Relaxed structures: Im-3m Fe(110) on Fd-3m Mg2GeO4(110)

8 cells of Fe(110) on 1 of Mg2GeO4(110), with [001] along [1-10]; the film is strained by +1.8% and +1.8% in the plane and −2.0% along its normal. The learned potential PET-MAD placed the film on the substrate, for up to three pairs of terminations. DFT then relaxed up to 6 Å on each side of the interface, with the rest of the substrate held and the rest of the film rigid, and the same atoms of each slab alone.

The interface (Fe48Ge14Mg28O56), relaxed in r2SCAN+rVV10:
146
Lattice="5.813 0 0 0 8.2208 0 0 0 44.8" pbc="T T F"
O 2.907 1.043 6.509
Mg 2.905 7.395 6.536
O 2.904 5.51 6.597
Ge 2.905 2.056 7.89
Mg 1.589 5.014 7.911
Mg 4.221 5.012 7.91
O 1.411 7.191 7.912
O 4.403 7.188 7.911
O 1.477 3.071 7.994
O 4.332 3.071 7.996
Ge 0 8.011 8.381
Mg 5.812 3.098 9.288
O 5.811 5.191 9.316
O 2.906 0.982 9.423
Mg 2.905 7.173 9.42
O -0.001 1.071 9.499
O 2.906 5.163 9.469
O 1.418 7.195 10.833
O 4.393 7.195 10.833
Mg 1.488 1.073 10.89
Mg 4.324 1.074 10.89
O 1.438 3.105 10.884
O 4.374 3.105 10.883
Ge 2.906 4.101 10.875
Ge 5.811 6.112 10.858
O 0 1.03 12.326
O 2.907 1.026 12.326
Mg 0 3.083 12.329
O 0 5.136 12.331
O 2.907 5.14 12.331
Mg 2.907 7.193 12.329
Ge 0 0 13.782
Ge 2.907 2.055 13.782
O 1.45 3.085 13.782
O 4.362 3.085 13.782
Mg 1.453 5.138 13.782
Mg 4.36 5.138 13.782
O 1.456 7.191 13.782
O 4.357 7.191 13.782
O 0 1.03 15.238
O 2.907 1.026 15.238
Mg 0 3.083 15.235
O 0 5.136 15.232
O 2.907 5.14 15.232
Mg 2.907 7.193 15.235
Mg 1.453 1.028 16.688
Mg 4.36 1.028 16.688
O 1.45 3.081 16.688
O 4.362 3.081 16.688
Ge 2.907 4.11 16.688
Ge 0 6.166 16.688
O 1.456 7.195 16.688
O 4.357 7.195 16.688
O 0 1.03 18.139
O 2.907 1.026 18.139
Mg 0 3.083 18.142
O 0 5.136 18.144
O 2.907 5.14 18.144
Mg 2.907 7.193 18.142
Ge 0 0 19.595
Ge 2.907 2.055 19.595
O 1.45 3.085 19.595
O 4.362 3.085 19.595
Mg 1.453 5.138 19.595
Mg 4.36 5.138 19.595
O 1.456 7.191 19.595
O 4.357 7.191 19.595
Mg 0 3.083 21.048
O 0 5.136 21.045
O 2.907 5.14 21.045
Mg 2.907 7.193 21.048
O 0 1.03 21.051
O 2.907 1.026 21.051
Mg 1.431 1.027 22.523
Mg 4.382 1.027 22.523
O 1.447 3.081 22.53
O 4.366 3.081 22.531
Ge 2.907 4.087 22.472
Ge 0 6.156 22.512
O 1.446 7.189 22.469
O 4.367 7.189 22.469
O 2.907 5.12 23.921
Mg 2.906 7.155 23.852
O 0 1.044 24.004
O 2.907 1.039 23.967
O 0 5.125 23.976
Mg 0 3.054 24.085
Ge 2.906 2.206 25.298
O 1.432 7.165 25.286
O 4.382 7.165 25.284
Mg 1.49 5.152 25.363
Mg 4.323 5.152 25.363
O 1.463 3.165 25.499
O 4.35 3.165 25.501
Ge 0 0.067 25.578
Mg 2.908 7.516 26.47
O 2.904 1.266 26.846
O 2.908 5.472 26.89
Fe 1.419 2.015 28.153
Fe 4.382 2.017 28.157
Fe 2.894 4.094 28.312
Fe 5.81 4.108 28.376
Fe 1.454 6.137 28.369
Fe 4.348 6.134 28.37
Fe 5.805 8.149 28.352
Fe 2.9 0.067 28.737
Fe 5.806 2.048 30.262
Fe 2.9 2.055 30.306
Fe 1.445 4.078 30.329
Fe 4.355 4.078 30.326
Fe 5.807 6.11 30.34
Fe 2.9 6.149 30.382
Fe 1.377 8.191 30.433
Fe 4.423 8.191 30.433
Fe 1.442 2.034 32.319
Fe 4.358 2.034 32.318
Fe 2.9 4.077 32.324
Fe 5.806 4.081 32.327
Fe 1.442 6.132 32.353
Fe 4.358 6.132 32.352
Fe 2.9 8.203 32.358
Fe 5.806 8.198 32.389
Fe 2.9 2.037 34.323
Fe 5.806 2.037 34.323
Fe 1.447 4.092 34.323
Fe 4.353 4.092 34.323
Fe 2.9 6.148 34.323
Fe 5.806 6.148 34.323
Fe 1.447 8.203 34.323
Fe 4.353 8.203 34.323
Fe 1.447 2.037 36.302
Fe 4.353 2.037 36.302
Fe 2.9 4.092 36.302
Fe 5.806 4.092 36.302
Fe 1.447 6.148 36.302
Fe 4.353 6.148 36.302
Fe 2.9 8.203 36.302
Fe 5.806 8.203 36.302
Fe 2.9 2.037 38.28
Fe 5.806 2.037 38.28
Fe 1.447 4.092 38.28
Fe 4.353 4.092 38.28
Fe 2.9 6.148 38.28
Fe 5.806 6.148 38.28
Fe 1.447 8.203 38.28
Fe 4.353 8.203 38.28

The strained slab of Im-3m Fe(110) alone (Fe48), relaxed in r2SCAN+rVV10:
48
Lattice="5.813 0 0 0 8.2208 0 0 0 23.04" pbc="T T F"
Fe 2.881 0.26 6.598
Fe 5.787 0.26 6.598
Fe 1.427 2.315 6.598
Fe 4.334 2.315 6.598
Fe 2.881 4.37 6.598
Fe 5.787 4.37 6.598
Fe 1.427 6.426 6.598
Fe 4.334 6.426 6.598
Fe 1.427 0.26 8.539
Fe 4.334 0.26 8.539
Fe 2.881 2.315 8.539
Fe 5.787 2.315 8.539
Fe 1.427 4.371 8.539
Fe 4.334 4.371 8.539
Fe 2.881 6.426 8.539
Fe 5.787 6.426 8.539
Fe 2.881 0.26 10.534
Fe 5.787 0.26 10.534
Fe 1.427 2.316 10.534
Fe 4.334 2.316 10.534
Fe 2.881 4.371 10.534
Fe 5.787 4.371 10.534
Fe 1.427 6.426 10.534
Fe 4.334 6.426 10.534
Fe 1.427 0.26 12.509
Fe 4.334 0.26 12.509
Fe 2.881 2.315 12.509
Fe 5.787 2.315 12.509
Fe 1.427 4.371 12.509
Fe 4.334 4.371 12.509
Fe 2.881 6.426 12.509
Fe 5.787 6.426 12.509
Fe 2.881 0.26 14.488
Fe 5.787 0.26 14.488
Fe 1.427 2.315 14.488
Fe 4.334 2.315 14.488
Fe 2.881 4.371 14.488
Fe 5.787 4.371 14.488
Fe 1.427 6.426 14.488
Fe 4.334 6.426 14.488
Fe 1.427 0.26 16.467
Fe 4.334 0.26 16.467
Fe 2.881 2.315 16.467
Fe 5.787 2.315 16.467
Fe 1.427 4.371 16.467
Fe 4.334 4.371 16.467
Fe 2.881 6.426 16.467
Fe 5.787 6.426 16.467

The interface (Fe48Ge14Mg28O56), relaxed in r2SCAN+rVV10:
146
Lattice="5.813 0 0 0 8.2208 0 0 0 46.08" pbc="T T F"
O 5.525 0.49 6.958
Mg 3.732 8.115 7.031
O 2.497 1.212 7.291
O 4.389 6.987 8.541
Ge 0.138 8.104 8.493
Ge 2.799 2.208 8.632
O 4.234 3.234 8.627
O 1.515 7.002 8.557
O 1.434 3.309 8.683
Mg 1.44 5.15 9.026
Mg 4.329 5.1 8.969
Mg 5.754 2.958 9.915
O 0.042 0.932 9.966
Mg 2.935 7.283 10.005
O 2.915 1.078 10.085
O 5.776 5.124 10.228
O 2.908 5.2 10.258
Mg 1.46 1.031 11.525
Mg 4.362 1.029 11.53
O 1.438 3.066 11.558
O 4.372 3.061 11.551
Ge 2.903 4.057 11.618
Ge 5.807 6.214 11.622
O 1.457 7.21 11.551
O 4.354 7.224 11.554
O 0 1.03 13.016
O 2.907 1.026 13.016
Mg 0 3.083 13.019
O 0 5.136 13.022
O 2.907 5.14 13.022
Mg 2.907 7.193 13.019
Ge 0 0 14.472
Ge 2.907 2.055 14.472
O 1.45 3.085 14.472
O 4.362 3.085 14.472
Mg 1.453 5.138 14.472
Mg 4.36 5.138 14.472
O 1.456 7.191 14.472
O 4.357 7.191 14.472
O 0 1.03 15.928
O 2.907 1.026 15.928
Mg 0 3.083 15.925
O 0 5.136 15.923
O 2.907 5.14 15.923
Mg 2.907 7.193 15.925
Mg 1.453 1.028 17.379
Mg 4.36 1.028 17.379
O 1.45 3.081 17.379
O 4.362 3.081 17.379
Ge 2.907 4.11 17.379
Ge 0 6.166 17.379
O 1.456 7.195 17.379
O 4.357 7.195 17.379
O 0 1.03 18.829
O 2.907 1.026 18.829
Mg 0 3.083 18.832
O 0 5.136 18.835
O 2.907 5.14 18.835
Mg 2.907 7.193 18.832
Ge 0 0 20.285
Ge 2.907 2.055 20.285
O 1.45 3.085 20.285
O 4.362 3.085 20.285
Mg 1.453 5.138 20.285
Mg 4.36 5.138 20.285
O 1.456 7.191 20.285
O 4.357 7.191 20.285
O 0 1.03 21.741
O 2.907 1.026 21.741
Mg 0 3.083 21.738
O 0 5.136 21.736
O 2.907 5.14 21.736
Mg 2.907 7.193 21.738
Mg 1.452 1.035 23.196
Mg 4.361 1.035 23.196
O 1.447 3.087 23.205
O 4.366 3.087 23.205
Ge 2.907 4.102 23.19
Ge 0 6.153 23.192
O 1.442 7.192 23.169
O 4.371 7.193 23.169
O 2.907 1.015 24.629
Mg 2.906 7.15 24.56
O 0 1.026 24.698
Mg 0 3.073 24.75
O 2.907 5.133 24.653
O 0 5.152 24.668
Ge 2.907 2.191 25.992
O 1.45 7.142 26.011
O 4.363 7.142 26.011
O 1.466 3.153 26.091
O 4.348 3.153 26.091
Mg 1.445 5.106 26.117
Mg 4.368 5.106 26.117
Ge 0 8.166 26.101
Mg 2.906 7.522 27.267
O 2.906 1.201 27.446
O 0 0.509 27.788
Fe 5.812 2.016 29.117
Fe 1.483 4.054 29.097
Fe 4.33 4.054 29.097
Fe 2.906 1.987 29.188
Fe 5.812 5.981 29.169
Fe 2.906 6.01 29.316
Fe 1.382 8.034 29.35
Fe 4.43 8.034 29.351
Fe 5.812 3.949 31.128
Fe 1.443 1.916 31.179
Fe 4.369 1.916 31.179
Fe 2.906 3.948 31.164
Fe 1.437 6.002 31.23
Fe 4.375 6.002 31.23
Fe 2.906 8.073 31.245
Fe 5.812 8.069 31.285
Fe 2.906 1.904 33.186
Fe 5.812 1.898 33.189
Fe 1.448 3.946 33.174
Fe 4.363 3.946 33.174
Fe 2.906 5.988 33.207
Fe 5.812 5.994 33.215
Fe 1.464 8.06 33.229
Fe 4.348 8.06 33.229
Fe 1.452 1.886 35.187
Fe 4.359 1.886 35.187
Fe 2.906 3.941 35.187
Fe 5.812 3.941 35.187
Fe 1.452 5.996 35.187
Fe 4.359 5.996 35.187
Fe 2.906 8.052 35.187
Fe 5.812 8.052 35.187
Fe 2.906 1.886 37.166
Fe 5.812 1.886 37.166
Fe 1.452 3.941 37.166
Fe 4.359 3.941 37.166
Fe 2.906 5.996 37.166
Fe 5.812 5.996 37.166
Fe 1.452 8.052 37.166
Fe 4.359 8.052 37.166
Fe 1.452 1.886 39.145
Fe 4.359 1.886 39.145
Fe 2.906 3.941 39.145
Fe 5.812 3.941 39.145
Fe 1.452 5.996 39.145
Fe 4.359 5.996 39.145
Fe 2.906 8.052 39.145
Fe 5.812 8.052 39.145
